Relaxed structures from a DFT study of an adatom of K on free-standing monolayer 2H-WS2

They can include metastable forms and reference structures, such as a clean host or a free molecule. Learned potentials proposed many of the starting structures, and made any amorphous part.

A slab (KS162W81, net moment 1 μB), relaxed in r2SCAN+rVV10:
244
Lattice="28.5298 0 0 -14.2649 24.7075 0 0 0 19" pbc="T T F"
S 0 1.834 6.693
S 3.176 1.833 6.685
S 6.344 1.833 6.683
S 9.512 1.831 6.678
S 12.681 1.831 6.676
S 15.849 1.831 6.676
S 19.018 1.832 6.679
S 22.186 1.832 6.683
S 25.354 1.834 6.684
S -1.588 4.578 6.683
S 1.588 4.579 6.684
S 4.758 4.578 6.683
S 7.927 4.577 6.679
S 11.096 4.576 6.677
S 14.265 4.576 6.676
S 17.433 4.576 6.677
S 20.603 4.577 6.679
S 23.771 4.578 6.683
S -3.172 7.323 6.679
S 0 7.323 6.68
S 3.172 7.323 6.679
S 6.343 7.322 6.679
S 9.511 7.322 6.677
S 12.68 7.321 6.676
S 15.85 7.321 6.676
S 19.018 7.322 6.677
S 22.187 7.321 6.679
S -4.756 10.067 6.677
S -1.586 10.067 6.677
S 1.586 10.067 6.677
S 4.756 10.067 6.677
S 7.926 10.066 6.676
S 11.096 10.066 6.676
S 14.265 10.066 6.676
S 17.434 10.066 6.676
S 20.604 10.066 6.676
S -6.341 12.811 6.676
S -3.17 12.812 6.676
S 0 12.812 6.676
S 3.17 12.812 6.676
S 6.341 12.811 6.676
S 9.51 12.81 6.676
S 12.68 12.81 6.677
S 15.85 12.81 6.677
S 19.02 12.81 6.676
S -7.925 15.555 6.677
S -4.755 15.556 6.676
S -1.585 15.557 6.675
S 1.585 15.557 6.675
S 4.755 15.556 6.676
S 7.925 15.555 6.677
S 11.095 15.554 6.678
S 14.265 15.554 6.679
S 17.435 15.554 6.678
S -9.51 18.299 6.679
S -6.34 18.301 6.677
S -3.17 18.302 6.676
S 0 18.302 6.675
S 3.17 18.302 6.676
S 6.34 18.301 6.677
S 9.509 18.299 6.679
S 12.68 18.298 6.683
S 15.85 18.298 6.683
S -11.094 21.043 6.684
S -7.924 21.047 6.681
S -4.754 21.047 6.677
S -1.585 21.047 6.676
S 1.585 21.047 6.676
S 4.754 21.048 6.677
S 7.923 21.046 6.681
S 11.094 21.043 6.683
S 14.264 21.041 6.685
S -12.677 23.791 6.694
S -9.506 23.794 6.683
S -6.337 23.793 6.679
S -3.169 23.793 6.677
S 0 23.793 6.676
S 3.169 23.793 6.677
S 6.337 23.794 6.679
S 9.506 23.794 6.684
S 12.677 23.791 6.694
W 0 0 8.249
W 3.181 0.006 8.246
W 6.346 0.001 8.243
W 9.513 0.001 8.24
W 12.681 0.001 8.238
W 15.849 0.001 8.238
W 19.017 0.002 8.24
W 22.184 0.001 8.243
W 25.349 0.007 8.246
W 4.761 2.749 8.247
W 7.93 2.748 8.242
W 11.097 2.746 8.239
W 14.265 2.746 8.238
W 17.432 2.746 8.239
W 20.6 2.748 8.242
W 23.769 2.749 8.247
W 1.596 2.752 8.246
W 26.934 2.753 8.246
W -3.173 5.496 8.243
W 0 5.494 8.243
W 3.174 5.496 8.243
W 6.345 5.494 8.242
W 9.513 5.492 8.24
W 12.681 5.492 8.238
W 15.849 5.492 8.238
W 19.017 5.492 8.24
W 22.185 5.494 8.242
W -4.758 8.238 8.24
W -1.587 8.239 8.24
W 1.587 8.239 8.24
W 4.758 8.238 8.24
W 7.927 8.237 8.239
W 11.096 8.236 8.238
W 14.265 8.236 8.238
W 17.433 8.236 8.238
W 20.603 8.237 8.239
W -6.341 10.982 8.238
W -3.171 10.982 8.238
W 0 10.982 8.238
W 3.171 10.982 8.238
W 6.341 10.982 8.238
W 9.511 10.981 8.238
W 12.68 10.98 8.238
W 15.849 10.98 8.238
W 19.019 10.981 8.238
W -7.925 13.725 8.238
W -4.755 13.726 8.238
W -1.585 13.727 8.237
W 1.585 13.727 8.237
W 4.755 13.726 8.238
W 7.925 13.725 8.238
W 11.095 13.724 8.239
W 14.265 13.723 8.24
W 17.435 13.724 8.239
W -9.509 16.469 8.24
W -6.339 16.471 8.238
W -3.17 16.471 8.237
W 0 16.472 8.237
W 3.17 16.471 8.237
W 6.339 16.471 8.238
W 9.509 16.469 8.24
W 12.68 16.466 8.242
W 15.85 16.466 8.242
W -11.092 19.212 8.243
W -7.923 19.214 8.24
W -4.754 19.216 8.238
W -1.584 19.217 8.237
W 1.584 19.217 8.237
W 4.754 19.216 8.238
W 7.923 19.214 8.24
W 11.092 19.212 8.243
W 14.265 19.21 8.247
W 12.679 21.949 8.246
W 15.85 21.95 8.246
W -9.507 21.961 8.243
W -6.337 21.962 8.24
W -3.169 21.962 8.238
W 0 21.963 8.238
W 3.169 21.962 8.238
W 6.337 21.963 8.24
W 9.507 21.96 8.244
S 0 1.849 9.799
S 3.178 1.835 9.809
S 6.349 1.832 9.805
S 9.515 1.831 9.802
S 12.681 1.831 9.8
S 15.848 1.831 9.8
S 19.015 1.832 9.802
S 22.181 1.832 9.805
S 25.352 1.836 9.809
S -1.589 4.585 9.805
S 1.589 4.585 9.804
S 4.76 4.583 9.805
S 7.93 4.578 9.803
S 11.098 4.577 9.801
S 14.265 4.576 9.8
S 17.432 4.577 9.801
S 20.6 4.579 9.803
S 23.769 4.582 9.805
S -3.172 7.327 9.803
S 0 7.327 9.802
S 3.173 7.327 9.803
S 6.344 7.325 9.802
S 9.512 7.323 9.801
S 12.681 7.321 9.8
S 15.849 7.321 9.8
S 19.018 7.323 9.801
S 22.186 7.324 9.802
S -4.756 10.069 9.8
S -1.586 10.069 9.8
S 1.586 10.069 9.8
S 4.756 10.069 9.8
S 7.926 10.067 9.8
S 11.096 10.066 9.8
S 14.265 10.065 9.8
S 17.434 10.066 9.8
S 20.604 10.067 9.8
S -6.34 12.811 9.8
S -3.17 12.812 9.799
S 0 12.813 9.799
S 3.17 12.812 9.799
S 6.34 12.811 9.8
S 9.509 12.81 9.8
S 12.679 12.808 9.801
S 15.85 12.808 9.801
S 19.02 12.81 9.8
S -7.923 15.554 9.8
S -4.754 15.556 9.799
S -1.585 15.557 9.799
S 1.585 15.557 9.799
S 4.754 15.556 9.799
S 7.923 15.554 9.8
S 11.093 15.552 9.802
S 14.265 15.551 9.803
S 17.436 15.552 9.802
S -9.506 18.297 9.803
S -6.338 18.3 9.801
S -3.169 18.301 9.799
S 0 18.302 9.799
S 3.169 18.301 9.799
S 6.338 18.3 9.801
S 9.506 18.297 9.803
S 12.677 18.293 9.805
S 15.853 18.294 9.805
S -11.089 21.039 9.804
S -7.92 21.045 9.802
S -4.752 21.046 9.801
S -1.584 21.047 9.799
S 1.584 21.047 9.799
S 4.752 21.046 9.8
S 7.92 21.044 9.802
S 11.089 21.039 9.805
S 14.265 21.038 9.81
S -12.664 23.784 9.799
S -9.5 23.792 9.805
S -6.334 23.792 9.803
S -3.167 23.792 9.8
S 0 23.793 9.8
S 3.167 23.792 9.8
S 6.334 23.792 9.803
S 9.5 23.792 9.805
S 12.664 23.783 9.799
K 0 0.004 12.325
